Relaxed surfaces of Ca6La4Nb4Fe4PAs3S2N12 (Amm2)

Miller indices refer to the conventional cell with roughly a = 5.6 Å, b = 5.6 Å, c = 35.5 Å. A slab's termination, or an adsorbate's site, needn't be the most stable one. Unless it was free, the lattice is the bulk crystal's, which may come from another functional.

A (001) slab (3 As, 6 Ca, 4 Fe, 4 La, 12 N, 4 Nb, 1 P and 2 S atoms), relaxed in PBEsol with the first 16 atoms held:
36
Lattice="5.6427 0 0 0 5.6427 0 0 0 30.8594" pbc="T T F"
As 2.821 2.821 13.025
P 0 0 13.17
Fe 1.382 1.382 14.156
Fe 4.261 1.382 14.156
Fe 1.382 4.261 14.156
Fe 4.261 4.261 14.156
As 2.821 0 15.337
As 0 2.821 15.337
Ca 0 0 16.839
Ca 2.821 2.821 16.828
N 1.411 1.411 18.311
N 4.232 1.411 18.311
N 1.411 4.232 18.311
N 4.232 4.232 18.311
Nb 2.821 0 18.623
Nb 0 2.821 18.623
N 2.7 3.005 7.814
N 0.146 5.531 7.809
La 0.093 2.91 8.113
La 2.805 5.621 8.121
Nb 0.026 0.025 9.698
Nb 2.844 2.857 9.705
N 4.476 1.669 9.878
N 1.634 1.241 9.981
N 4.031 4.488 9.986
N 1.226 4.069 10.079
Ca 5.642 2.824 11.592
Ca 2.784 5.629 11.599
La 0 0 20.209
La 2.822 2.822 20.207
N 2.822 0 20.56
N 0 2.821 20.56
Ca 2.822 0 22.904
Ca 0.001 2.822 22.904
S 0.001 0 23.096
S 2.822 2.821 23.095
